Relaxed structures from a DFT study of these cases:
- a single Co adatom on bare cubic TaN(100), distorted
- a 2-atom Co cluster on bare cubic TaN(100), distorted
- a 3-atom Co cluster on bare cubic TaN(100), distorted
- a 4-atom Co cluster on bare cubic TaN(100), distorted
- a 5-atom Co cluster on bare cubic TaN(100), distorted
- a 6-atom Co cluster on bare cubic TaN(100), distorted

They can include metastable forms and reference structures, such as a clean host or a free molecule. Learned potentials proposed many of the starting structures, and made any amorphous part.

A slab (Co2N48Ta48, net moment 2.1 μB), relaxed in RPBE with the first 32 atoms held:
98
Lattice="12.4087 0 0 0 12.4087 0 0 0 23.4" pbc="T T F"
N 0 0 2
N 3.102 0 2
N 6.204 0 2
N 9.307 0 2
Ta 1.551 1.551 2
Ta 4.653 1.551 2
Ta 7.755 1.551 2
Ta 10.858 1.551 2
N 0 3.102 2
N 3.102 3.102 2
N 6.204 3.102 2
N 9.307 3.102 2
Ta 1.551 4.653 2
Ta 4.653 4.653 2
Ta 7.755 4.653 2
Ta 10.858 4.653 2
N 0 6.204 2
N 3.102 6.204 2
N 6.204 6.204 2
N 9.307 6.204 2
Ta 1.551 7.755 2
Ta 4.653 7.755 2
Ta 7.755 7.755 2
Ta 10.858 7.755 2
N 0 9.306 2
N 3.102 9.306 2
N 6.204 9.306 2
N 9.307 9.306 2
Ta 1.551 10.858 2
Ta 4.653 10.858 2
Ta 7.755 10.858 2
Ta 10.858 10.858 2
Ta 9.154 0.004 4.183
N 4.649 1.382 4.172
N 10.827 1.399 4.161
N 1.582 1.714 4.181
N 7.767 1.722 4.166
Ta 3.26 3.104 4.188
Ta 9.445 3.127 4.181
N 1.561 4.48 4.16
N 7.75 4.495 4.189
N 4.643 4.825 4.16
N 10.863 4.812 4.189
Ta 2.944 6.201 4.187
Ta 9.168 6.179 4.181
N 4.621 7.592 4.181
N 10.846 7.584 4.167
N 1.556 7.923 4.172
N 7.786 7.906 4.161
Ta 3.262 9.32 4.159
Ta 9.459 9.301 4.183
N 1.55 10.704 4.218
N 7.766 10.679 4.151
N 4.654 11.01 4.217
N 10.847 11.035 4.151
Ta 2.942 12.394 4.159
Ta 0.125 0.016 4.258
Ta 6.094 3.104 4.276
Ta 12.312 3.095 4.277
Ta 0.111 6.201 4.274
Ta 6.3 6.211 4.28
Ta 6.08 9.29 4.259
Ta 12.301 9.314 4.268
Ta 6.311 12.4 4.27
N 3.139 0.076 6.291
Ta 7.685 1.544 6.295
Ta 4.742 1.643 6.337
Ta 10.918 1.607 6.298
Ta 4.727 4.648 6.31
Ta 10.942 4.612 6.326
Ta 1.478 4.657 6.31
Ta 7.673 4.692 6.325
Ta 1.464 7.66 6.337
Ta 7.697 7.7 6.298
Ta 10.929 7.762 6.295
N 3.066 9.229 6.292
Ta 10.891 10.804 6.282
Ta 7.723 10.908 6.282
Ta 1.44 1.554 6.367
Ta 4.766 7.752 6.366
N 9.302 0.017 6.505
N 3.111 3.117 6.5
N 9.302 3.111 6.51
N 3.095 6.188 6.499
N 9.312 6.193 6.509
N 9.312 9.288 6.507
Ta 4.782 10.843 6.472
Ta 1.424 10.869 6.472
N 6.206 0.019 6.717
N 12.317 0.001 6.668
N 0 9.284 6.716
N 6.298 9.304 6.671
N 6.248 3.13 6.821
N 12.365 6.174 6.822
N 0.012 3.104 6.863
N 6.195 6.201 6.861
Co 3.184 9.682 8.086
Co 3.02 12.032 8.085

A slab (Co3N48Ta48, net moment 2.7 μB), relaxed in PBEsol with the first 32 atoms held:
99
Lattice="12.4087 0 0 0 12.4087 0 0 0 23.4" pbc="T T F"
N 0 0 2
N 3.102 0 2
N 6.204 0 2
N 9.307 0 2
Ta 1.551 1.551 2
Ta 4.653 1.551 2
Ta 7.755 1.551 2
Ta 10.858 1.551 2
N 0 3.102 2
N 3.102 3.102 2
N 6.204 3.102 2
N 9.307 3.102 2
Ta 1.551 4.653 2
Ta 4.653 4.653 2
Ta 7.755 4.653 2
Ta 10.858 4.653 2
N 0 6.204 2
N 3.102 6.204 2
N 6.204 6.204 2
N 9.307 6.204 2
Ta 1.551 7.755 2
Ta 4.653 7.755 2
Ta 7.755 7.755 2
Ta 10.858 7.755 2
N 0 9.306 2
N 3.102 9.306 2
N 6.204 9.306 2
N 9.307 9.306 2
Ta 1.551 10.858 2
Ta 4.653 10.858 2
Ta 7.755 10.858 2
Ta 10.858 10.858 2
Ta 0.138 0 4.144
Ta 6.371 0 4.136
N 4.668 1.376 4.109
N 10.867 1.391 4.119
N 1.532 1.711 4.106
N 7.751 1.717 4.108
N 7.736 4.49 4.119
N 10.856 4.821 4.117
Ta 2.943 6.204 4.076
N 10.856 7.588 4.117
N 7.736 7.919 4.12
N 1.532 10.697 4.106
N 7.751 10.691 4.108
N 4.668 11.032 4.109
N 10.867 11.017 4.119
Ta 2.982 0 4.191
Ta 9.186 0 4.186
Ta 3.218 3.105 4.183
Ta 6.054 3.098 4.152
Ta 9.421 3.104 4.192
Ta 12.269 3.109 4.157
N 1.542 4.502 4.176
N 4.654 4.806 4.156
Ta 0.152 6.204 4.153
Ta 6.336 6.204 4.173
Ta 9.175 6.204 4.172
N 4.654 7.602 4.156
N 1.542 7.906 4.176
Ta 3.218 9.303 4.182
Ta 6.054 9.31 4.152
Ta 9.421 9.305 4.192
Ta 12.269 9.299 4.157
Ta 1.603 1.513 6.2
Ta 4.604 1.574 6.199
Ta 7.81 1.553 6.199
Ta 10.802 1.592 6.214
Ta 7.854 4.606 6.218
Ta 10.775 4.577 6.223
N 3.109 6.204 6.157
Ta 7.854 7.802 6.218
Ta 10.775 7.831 6.223
Ta 4.604 10.835 6.199
Ta 10.802 10.816 6.214
Ta 1.603 10.896 6.2
Ta 7.81 10.855 6.199
Ta 4.594 4.542 6.333
N 12.284 6.204 6.278
Ta 4.595 7.867 6.333
N 0.001 0 6.423
N 6.213 0 6.41
N 6.214 3.07 6.432
N 12.405 3.068 6.444
Ta 1.605 4.544 6.366
N 6.351 6.204 6.351
Ta 1.605 7.864 6.366
N 6.214 9.339 6.432
N 12.405 9.34 6.443
N 9.322 6.204 6.518
N 3.13 0 6.579
N 9.324 0 6.556
N 3.086 3.039 6.587
N 3.086 9.369 6.587
N 9.291 3.051 6.674
N 9.291 9.357 6.674
Co 0.675 6.204 7.918
Co 3.051 6.204 7.941
Co 5.446 6.204 7.944

A slab (Co3N48Ta48, net moment 3.1 μB), relaxed in PBEsol with the first 32 atoms held:
99
Lattice="12.4087 0 0 0 12.4087 0 0 0 23.4" pbc="T T F"
N 0 0 2
N 3.102 0 2
N 6.204 0 2
N 9.307 0 2
Ta 1.551 1.551 2
Ta 4.653 1.551 2
Ta 7.755 1.551 2
Ta 10.858 1.551 2
N 0 3.102 2
N 3.102 3.102 2
N 6.204 3.102 2
N 9.307 3.102 2
Ta 1.551 4.653 2
Ta 4.653 4.653 2
Ta 7.755 4.653 2
Ta 10.858 4.653 2
N 0 6.204 2
N 3.102 6.204 2
N 6.204 6.204 2
N 9.307 6.204 2
Ta 1.551 7.755 2
Ta 4.653 7.755 2
Ta 7.755 7.755 2
Ta 10.858 7.755 2
N 0 9.306 2
N 3.102 9.306 2
N 6.204 9.306 2
N 9.307 9.306 2
Ta 1.551 10.858 2
Ta 4.653 10.858 2
Ta 7.755 10.858 2
Ta 10.858 10.858 2
N 10.857 1.372 4.101
N 1.554 1.712 4.141
N 7.765 1.726 4.098
Ta 3.278 3.102 4.082
N 1.555 4.493 4.141
N 7.766 4.479 4.098
N 10.857 4.832 4.101
N 4.653 7.582 4.12
N 10.845 7.584 4.111
N 1.573 7.932 4.116
N 7.764 7.924 4.112
Ta 3.265 9.307 4.144
N 1.573 10.681 4.115
N 7.764 10.69 4.112
N 4.653 11.032 4.12
N 10.845 11.029 4.111
Ta 2.941 0.008 4.159
Ta 6.327 0.008 4.19
N 4.645 1.383 4.164
Ta 6.064 3.102 4.169
Ta 9.458 3.102 4.161
Ta 12.296 3.102 4.179
N 4.645 4.822 4.164
Ta 0.141 6.213 4.181
Ta 2.941 6.197 4.159
Ta 6.327 6.197 4.19
Ta 9.152 6.209 4.151
Ta 6.087 9.307 4.193
Ta 9.454 9.307 4.161
Ta 12.3 9.307 4.194
Ta 0.141 12.4 4.181
Ta 9.152 12.404 4.151
N 3.047 3.102 6.138
Ta 7.754 1.533 6.187
Ta 10.863 1.58 6.189
Ta 10.863 4.624 6.189
Ta 7.753 4.671 6.187
Ta 1.451 7.766 6.221
Ta 4.752 7.838 6.22
Ta 7.717 7.755 6.2
Ta 10.894 7.796 6.199
Ta 1.451 10.846 6.221
Ta 4.752 10.775 6.22
Ta 10.894 10.817 6.199
Ta 7.717 10.859 6.2
Ta 1.423 1.549 6.326
Ta 4.782 1.612 6.337
Ta 4.782 4.593 6.337
Ta 1.423 4.655 6.326
N 3.119 6.329 6.307
N 3.118 12.284 6.308
N 9.306 6.215 6.444
N 3.105 9.306 6.41
N 9.306 12.398 6.444
N 6.216 0.001 6.529
N 6.311 3.102 6.536
N 9.311 3.102 6.481
N 12.368 3.102 6.539
N 6.216 6.204 6.53
N 12.334 6.217 6.518
N 9.305 9.306 6.467
N 12.335 12.396 6.518
N 6.279 9.307 6.648
N 12.382 9.306 6.64
Co 3.076 0.731 7.927
Co 3.183 3.103 7.92
Co 3.075 5.475 7.927

A slab (Co3N48Ta48, net moment 1.7 μB), relaxed in PBEsol with the first 32 atoms held:
99
Lattice="12.4087 0 0 0 12.4087 0 0 0 23.4" pbc="T T F"
N 0 0 2
N 3.102 0 2
N 6.204 0 2
N 9.307 0 2
Ta 1.551 1.551 2
Ta 4.653 1.551 2
Ta 7.755 1.551 2
Ta 10.858 1.551 2
N 0 3.102 2
N 3.102 3.102 2
N 6.204 3.102 2
N 9.307 3.102 2
Ta 1.551 4.653 2
Ta 4.653 4.653 2
Ta 7.755 4.653 2
Ta 10.858 4.653 2
N 0 6.204 2
N 3.102 6.204 2
N 6.204 6.204 2
N 9.307 6.204 2
Ta 1.551 7.755 2
Ta 4.653 7.755 2
Ta 7.755 7.755 2
Ta 10.858 7.755 2
N 0 9.306 2
N 3.102 9.306 2
N 6.204 9.306 2
N 9.307 9.306 2
Ta 1.551 10.858 2
Ta 4.653 10.858 2
Ta 7.755 10.858 2
Ta 10.858 10.858 2
Ta 2.941 -0.001 4.137
N 4.632 1.374 4.119
N 10.821 1.389 4.141
N 1.551 1.723 4.115
N 7.771 1.712 4.109
Ta 9.466 3.138 4.131
N 1.547 4.477 4.104
N 4.67 4.819 4.094
N 10.877 4.831 4.143
Ta 2.965 6.202 4.148
Ta 6.381 6.218 4.132
Ta 9.149 6.185 4.149
N 4.655 7.581 4.117
N 10.871 7.59 4.109
N 1.572 7.926 4.112
N 7.781 7.922 4.145
Ta 9.467 9.303 4.145
N 1.571 10.689 4.12
N 7.766 10.677 4.115
N 4.634 11.021 4.126
N 10.847 11.029 4.116
Ta 9.145 12.398 4.126
Ta 0.109 0.009 4.194
Ta 3.233 3.099 4.162
Ta 6.075 3.09 4.194
Ta 12.26 3.101 4.219
N 7.741 4.49 4.163
Ta 0.137 6.211 4.177
Ta 3.262 9.301 4.152
Ta 6.095 9.288 4.216
Ta 12.301 9.315 4.2
Ta 6.316 12.397 4.195
Ta 7.643 1.434 6.212
Ta 1.51 1.534 6.199
Ta 4.673 1.544 6.204
N 9.217 2.955 6.231
Ta 4.605 4.548 6.196
Ta 1.571 4.65 6.189
N 9.427 6.306 6.235
Ta 1.525 7.774 6.197
Ta 4.689 7.817 6.228
Ta 10.973 7.857 6.22
Ta 4.694 10.816 6.211
Ta 10.926 10.825 6.207
Ta 1.49 10.88 6.204
Ta 7.669 10.904 6.205
Ta 10.957 1.613 6.271
Ta 11.045 4.674 6.321
N 6.064 6.154 6.272
Ta 7.764 7.879 6.323
Ta 7.645 4.54 6.373
N 3.102 6.219 6.422
N 9.321 9.347 6.436
N 3.088 12.394 6.431
N 9.294 12.392 6.383
N 3.081 3.045 6.503
N 6.174 3.046 6.535
N 0.044 6.226 6.53
N 3.095 9.324 6.466
N 12.384 0.009 6.584
N 0.096 3.101 6.569
N 6.21 9.339 6.58
N 6.126 12.373 6.627
N 0.063 9.344 6.653
Co 9.501 3.619 7.873
Co 6.801 6.32 7.915
Co 9.058 5.888 7.954

A slab (Co3N48Ta48, net moment 5.1 μB), relaxed in r2SCAN+rVV10 with the first 32 atoms held:
99
Lattice="12.4087 0 0 0 12.4087 0 0 0 23.4" pbc="T T F"
N 0 0 2
N 3.102 0 2
N 6.204 0 2
N 9.307 0 2
Ta 1.551 1.551 2
Ta 4.653 1.551 2
Ta 7.755 1.551 2
Ta 10.858 1.551 2
N 0 3.102 2
N 3.102 3.102 2
N 6.204 3.102 2
N 9.307 3.102 2
Ta 1.551 4.653 2
Ta 4.653 4.653 2
Ta 7.755 4.653 2
Ta 10.858 4.653 2
N 0 6.204 2
N 3.102 6.204 2
N 6.204 6.204 2
N 9.307 6.204 2
Ta 1.551 7.755 2
Ta 4.653 7.755 2
Ta 7.755 7.755 2
Ta 10.858 7.755 2
N 0 9.306 2
N 3.102 9.306 2
N 6.204 9.306 2
N 9.307 9.306 2
Ta 1.551 10.858 2
Ta 4.653 10.858 2
Ta 7.755 10.858 2
Ta 10.858 10.858 2
Ta 9.152 0 4.125
N 10.855 1.374 4.136
N 1.571 1.739 4.127
N 7.782 1.738 4.113
Ta 3.312 3.116 4.091
Ta 9.481 3.109 4.125
N 1.569 4.487 4.121
N 7.781 4.479 4.144
N 10.853 4.849 4.109
Ta 9.145 6.216 4.126
N 4.644 7.577 4.143
N 1.613 7.946 4.108
N 7.78 7.944 4.118
Ta 3.3 9.318 4.125
Ta 9.488 9.315 4.111
N 1.605 10.685 4.117
N 10.848 11.043 4.133
N 4.645 11.061 4.116
Ta 2.901 0.02 4.16
Ta 6.33 0.013 4.244
N 4.639 1.376 4.155
Ta 6.068 3.112 4.212
Ta 12.319 3.105 4.242
N 4.639 4.849 4.167
Ta 0.152 6.228 4.19
Ta 2.907 6.205 4.165
Ta 6.324 6.199 4.246
N 10.837 7.584 4.157
Ta 6.086 9.315 4.225
Ta 12.331 9.307 4.214
N 7.783 10.686 4.154
Ta 0.156 12.406 4.195
Ta 7.695 1.49 6.199
Ta 10.928 1.62 6.218
N 3.078 3.099 6.183
Ta 10.935 4.572 6.204
Ta 7.697 4.694 6.218
Ta 7.684 7.701 6.203
Ta 4.759 7.84 6.234
Ta 1.422 7.862 6.224
Ta 10.981 7.854 6.245
Ta 10.984 10.746 6.235
Ta 1.425 10.753 6.228
Ta 4.766 10.764 6.214
Ta 7.687 10.891 6.226
Ta 1.418 1.584 6.33
Ta 4.808 1.614 6.342
Ta 1.421 4.617 6.325
N 3.089 6.325 6.319
N 3.099 12.293 6.304
N 9.318 3.102 6.402
Ta 4.81 4.576 6.353
N 9.309 6.205 6.373
N 3.125 9.31 6.42
N 9.321 9.304 6.377
N 9.309 12.404 6.374
N 12.36 6.222 6.539
N 12.356 12.387 6.538
N 6.337 3.095 6.633
N 6.171 6.213 6.636
N 6.173 12.39 6.637
N 12.39 3.099 6.701
N 6.305 9.301 6.681
N 12.397 9.306 6.95
Co 3.092 0.747 8.06
Co 3.188 3.089 8.087
Co 3.104 5.438 8.06

A slab (Co3N48Ta48, net moment 4.3 μB), relaxed in RPBE with the first 32 atoms held:
99
Lattice="12.4087 0 0 0 12.4087 0 0 0 23.4" pbc="T T F"
N 0 0 2
N 3.102 0 2
N 6.204 0 2
N 9.307 0 2
Ta 1.551 1.551 2
Ta 4.653 1.551 2
Ta 7.755 1.551 2
Ta 10.858 1.551 2
N 0 3.102 2
N 3.102 3.102 2
N 6.204 3.102 2
N 9.307 3.102 2
Ta 1.551 4.653 2
Ta 4.653 4.653 2
Ta 7.755 4.653 2
Ta 10.858 4.653 2
N 0 6.204 2
N 3.102 6.204 2
N 6.204 6.204 2
N 9.307 6.204 2
Ta 1.551 7.755 2
Ta 4.653 7.755 2
Ta 7.755 7.755 2
Ta 10.858 7.755 2
N 0 9.306 2
N 3.102 9.306 2
N 6.204 9.306 2
N 9.307 9.306 2
Ta 1.551 10.858 2
Ta 4.653 10.858 2
Ta 7.755 10.858 2
Ta 10.858 10.858 2
N 7.767 1.713 4.149
Ta 3.267 3.102 4.112
N 7.767 4.49 4.149
N 1.581 7.912 4.147
N 7.773 7.913 4.146
N 1.581 10.699 4.148
N 7.773 10.699 4.146
Ta 2.943 0.009 4.203
Ta 6.322 0.004 4.234
N 4.642 1.393 4.228
N 10.846 1.38 4.153
N 1.555 1.706 4.196
N 1.555 4.496 4.196
N 4.642 4.81 4.228
N 10.846 4.823 4.152
Ta 0.124 6.214 4.222
Ta 2.943 6.194 4.203
Ta 6.322 6.199 4.234
Ta 9.147 6.211 4.188
N 4.645 7.588 4.182
N 10.837 7.591 4.166
Ta 3.252 9.306 4.201
Ta 9.448 9.306 4.246
Ta 12.323 9.306 4.245
N 4.646 11.024 4.182
N 10.837 11.021 4.166
Ta 0.124 12.398 4.222
Ta 9.146 12.401 4.188
Ta 6.085 3.102 4.277
Ta 9.442 3.102 4.257
Ta 12.31 3.102 4.265
Ta 6.112 9.306 4.256
N 3.062 3.101 6.227
Ta 7.731 1.585 6.296
Ta 10.868 1.605 6.298
Ta 7.732 4.617 6.296
Ta 10.869 4.597 6.298
Ta 1.432 7.841 6.315
Ta 7.689 7.819 6.304
Ta 10.925 7.835 6.321
Ta 4.77 7.864 6.337
Ta 4.77 10.748 6.337
Ta 1.432 10.771 6.315
Ta 7.689 10.792 6.304
Ta 10.925 10.776 6.321
Ta 1.433 1.566 6.447
Ta 1.433 4.637 6.447
N 3.099 6.303 6.386
N 3.1 12.308 6.388
Ta 4.773 1.633 6.464
Ta 4.773 4.569 6.464
N 9.295 6.216 6.479
N 3.108 9.306 6.549
N 9.295 12.395 6.479
N 6.216 0.001 6.621
N 6.216 6.201 6.62
N 12.348 6.216 6.61
N 9.312 9.306 6.612
N 12.348 12.395 6.61
N 9.312 3.101 6.666
N 12.362 3.101 6.748
N 6.304 3.101 6.818
N 6.256 9.306 6.985
N 12.374 9.306 7.004
Co 3.076 0.709 8.147
Co 3.126 3.103 8.116
Co 3.076 5.497 8.146

A slab (Co4N48Ta48, net moment 4.5 μB), relaxed in PBEsol with the first 32 atoms held:
100
Lattice="12.4087 0 0 0 12.4087 0 0 0 23.4" pbc="T T F"
N 0 0 2
N 3.102 0 2
N 6.204 0 2
N 9.307 0 2
Ta 1.551 1.551 2
Ta 4.653 1.551 2
Ta 7.755 1.551 2
Ta 10.858 1.551 2
N 0 3.102 2
N 3.102 3.102 2
N 6.204 3.102 2
N 9.307 3.102 2
Ta 1.551 4.653 2
Ta 4.653 4.653 2
Ta 7.755 4.653 2
Ta 10.858 4.653 2
N 0 6.204 2
N 3.102 6.204 2
N 6.204 6.204 2
N 9.307 6.204 2
Ta 1.551 7.755 2
Ta 4.653 7.755 2
Ta 7.755 7.755 2
Ta 10.858 7.755 2
N 0 9.306 2
N 3.102 9.306 2
N 6.204 9.306 2
N 9.307 9.306 2
Ta 1.551 10.858 2
Ta 4.653 10.858 2
Ta 7.755 10.858 2
Ta 10.858 10.858 2
Ta 9.113 0.005 4.082
N 4.633 1.378 4.107
N 10.82 1.395 4.102
N 1.554 1.707 4.099
Ta 3.248 3.11 4.14
N 1.558 4.483 4.109
N 7.747 4.483 4.125
N 4.652 4.822 4.11
N 10.843 4.817 4.115
N 4.644 7.583 4.114
N 10.845 7.585 4.104
N 1.552 7.917 4.116
N 7.765 7.926 4.111
Ta 3.244 9.291 4.143
N 1.553 10.685 4.121
N 7.759 10.681 4.141
N 4.635 11.011 4.107
N 10.821 11.009 4.142
N 7.753 1.717 4.171
Ta 6.074 3.095 4.184
Ta 9.453 3.101 4.162
Ta 12.274 3.101 4.152
Ta 0.106 6.198 4.194
Ta 2.962 6.202 4.161
Ta 6.329 6.207 4.199
Ta 9.159 6.197 4.159
Ta 6.078 9.298 4.176
Ta 9.477 9.309 4.157
Ta 12.276 9.316 4.182
Ta 0.062 12.385 4.183
Ta 2.946 12.396 4.162
Ta 6.329 12.396 4.197
N 9.302 12.35 6.149
Ta 1.52 1.466 6.215
Ta 4.657 1.559 6.191
Ta 4.7 4.64 6.197
Ta 1.517 4.724 6.199
Ta 7.691 4.717 6.227
Ta 10.947 4.71 6.219
Ta 1.499 7.71 6.209
Ta 4.699 7.746 6.202
Ta 7.694 7.689 6.202
Ta 10.927 7.735 6.196
Ta 4.673 10.828 6.194
Ta 1.484 10.918 6.233
Ta 7.61 1.48 6.347
Ta 11.028 1.56 6.28
N 9.323 3.165 6.35
N 9.322 9.284 6.34
Ta 7.629 10.866 6.305
N 0.075 3.137 6.447
N 3.099 3.112 6.407
N 3.091 9.296 6.405
Ta 10.945 10.902 6.351
N 6.199 3.097 6.532
N 3.113 6.211 6.468
N 9.302 6.211 6.46
N 0.026 9.292 6.54
N 3.104 12.386 6.461
N 6.09 12.394 6.541
N 6.164 6.204 6.628
N 6.203 9.28 6.566
N 0.016 6.217 6.671
N 0.134 12.4 6.96
Co 9.012 12.334 7.932
Co 9.448 2.282 8.014
Co 11.288 0.294 8.318
Co 9.688 0.932 9.769

A slab (Co4N48Ta48, net moment 3.1 μB), relaxed in PBEsol with the first 32 atoms held:
100
Lattice="12.4087 0 0 0 12.4087 0 0 0 23.4" pbc="T T F"
N 0 0 2
N 3.102 0 2
N 6.204 0 2
N 9.307 0 2
Ta 1.551 1.551 2
Ta 4.653 1.551 2
Ta 7.755 1.551 2
Ta 10.858 1.551 2
N 0 3.102 2
N 3.102 3.102 2
N 6.204 3.102 2
N 9.307 3.102 2
Ta 1.551 4.653 2
Ta 4.653 4.653 2
Ta 7.755 4.653 2
Ta 10.858 4.653 2
N 0 6.204 2
N 3.102 6.204 2
N 6.204 6.204 2
N 9.307 6.204 2
Ta 1.551 7.755 2
Ta 4.653 7.755 2
Ta 7.755 7.755 2
Ta 10.858 7.755 2
N 0 9.306 2
N 3.102 9.306 2
N 6.204 9.306 2
N 9.307 9.306 2
Ta 1.551 10.858 2
Ta 4.653 10.858 2
Ta 7.755 10.858 2
Ta 10.858 10.858 2
Ta 2.948 0.011 4.142
N 4.653 1.379 4.116
N 10.826 1.393 4.144
N 1.545 1.73 4.113
N 7.767 1.709 4.107
Ta 9.469 3.148 4.118
N 1.549 4.477 4.105
N 7.751 4.501 4.149
N 4.674 4.822 4.098
N 10.88 4.834 4.147
Ta 6.394 6.221 4.118
N 4.66 7.581 4.127
N 10.888 7.6 4.109
N 1.573 7.925 4.113
N 7.785 7.926 4.147
Ta 3.269 9.295 4.145
Ta 9.469 9.306 4.149
N 1.587 10.699 4.116
N 7.772 10.676 4.115
N 4.631 11.024 4.12
N 10.851 11.033 4.118
Ta 9.153 12.399 4.132
Ta 0.111 0.011 4.189
Ta 3.237 3.099 4.166
Ta 6.077 3.101 4.186
Ta 12.257 3.106 4.216
Ta 0.144 6.207 4.181
Ta 2.971 6.203 4.156
Ta 9.155 6.19 4.153
Ta 6.095 9.291 4.208
Ta 12.311 9.325 4.194
Ta 6.327 12.395 4.197
Ta 7.665 1.409 6.216
Ta 1.52 1.541 6.196
Ta 4.641 1.533 6.199
N 9.214 2.962 6.21
Ta 4.587 4.564 6.207
Ta 1.577 4.656 6.193
N 6.093 6.163 6.243
N 9.46 6.334 6.235
Ta 1.536 7.787 6.199
Ta 4.715 7.807 6.241
Ta 10.986 7.881 6.22
Ta 4.699 10.808 6.205
Ta 10.933 10.835 6.207
Ta 1.498 10.887 6.202
Ta 7.679 10.887 6.204
Ta 10.955 1.644 6.281
Ta 11.038 4.716 6.323
Ta 7.798 7.859 6.329
Ta 7.593 4.489 6.444
N 3.108 6.229 6.431
N 9.335 9.355 6.449
N 9.305 12.39 6.386
N 3.079 3.048 6.521
N 6.136 3.002 6.482
N 0.099 3.117 6.549
N 0.06 6.242 6.539
N 3.107 9.321 6.462
N 3.087 12.388 6.452
N 12.386 0.026 6.572
N 6.224 9.331 6.562
N 6.127 12.367 6.607
N 0.076 9.359 6.657
Co 9.483 3.566 7.879
Co 6.724 6.276 7.931
Co 9.064 5.911 7.964
Co 7.697 4.492 8.997

A slab (Co4N48Ta48, net moment 3.8 μB), relaxed in PBEsol with the first 32 atoms held:
100
Lattice="12.4087 0 0 0 12.4087 0 0 0 23.4" pbc="T T F"
N 0 0 2
N 3.102 0 2
N 6.204 0 2
N 9.307 0 2
Ta 1.551 1.551 2
Ta 4.653 1.551 2
Ta 7.755 1.551 2
Ta 10.858 1.551 2
N 0 3.102 2
N 3.102 3.102 2
N 6.204 3.102 2
N 9.307 3.102 2
Ta 1.551 4.653 2
Ta 4.653 4.653 2
Ta 7.755 4.653 2
Ta 10.858 4.653 2
N 0 6.204 2
N 3.102 6.204 2
N 6.204 6.204 2
N 9.307 6.204 2
Ta 1.551 7.755 2
Ta 4.653 7.755 2
Ta 7.755 7.755 2
Ta 10.858 7.755 2
N 0 9.306 2
N 3.102 9.306 2
N 6.204 9.306 2
N 9.307 9.306 2
Ta 1.551 10.858 2
Ta 4.653 10.858 2
Ta 7.755 10.858 2
Ta 10.858 10.858 2
Ta 0.129 0.013 4.128
Ta 9.166 0.013 4.146
N 4.666 1.355 4.103
N 1.547 1.731 4.103
N 7.771 1.71 4.149
Ta 9.471 3.091 4.122
N 1.598 4.484 4.108
N 7.759 4.486 4.125
N 4.644 4.806 4.117
N 10.838 4.834 4.121
Ta 2.964 6.219 4.14
Ta 9.154 6.205 4.147
N 4.654 7.608 4.122
N 10.869 7.562 4.107
N 1.55 7.926 4.115
N 7.751 7.927 4.109
Ta 9.467 9.281 4.137
N 1.536 10.693 4.131
N 7.798 10.676 4.12
N 4.638 11.03 4.107
N 10.861 11.012 4.138
N 10.864 1.405 4.152
Ta 3.258 3.083 4.165
Ta 6.091 3.078 4.193
Ta 12.278 3.124 4.179
Ta 0.133 6.191 4.194
Ta 6.324 6.202 4.198
Ta 3.236 9.316 4.169
Ta 6.085 9.319 4.192
Ta 12.27 9.311 4.205
Ta 2.953 12.403 4.166
Ta 6.345 12.388 4.172
Ta 1.653 1.551 6.213
Ta 4.663 1.563 6.191
N 9.291 3.213 6.216
Ta 4.713 4.647 6.202
Ta 1.539 4.707 6.195
Ta 7.685 4.718 6.235
Ta 10.961 4.672 6.232
Ta 1.513 7.746 6.202
Ta 7.682 7.714 6.197
Ta 4.688 7.752 6.212
Ta 10.918 7.753 6.192
Ta 4.661 10.821 6.198
Ta 7.607 10.838 6.223
N 0.082 0.031 6.263
Ta 7.615 1.459 6.321
Ta 10.83 10.714 6.305
Ta 1.541 10.842 6.256
N 9.214 12.281 6.258
Ta 11.034 1.721 6.437
N 9.299 6.214 6.413
N 9.277 9.257 6.406
N 3.146 3.148 6.49
N 6.196 3.099 6.514
N 0.138 3.16 6.462
N 3.111 6.214 6.458
N 0.034 9.264 6.529
N 3.105 9.279 6.491
N 3.115 12.381 6.474
N 0.022 6.223 6.609
N 6.161 6.218 6.618
N 6.172 9.268 6.611
N 6.118 12.379 6.565
Co 9.256 2.628 7.921
Co 9.588 0.283 7.996
Co 11.926 12.292 7.958
Co 11.013 1.691 9.005
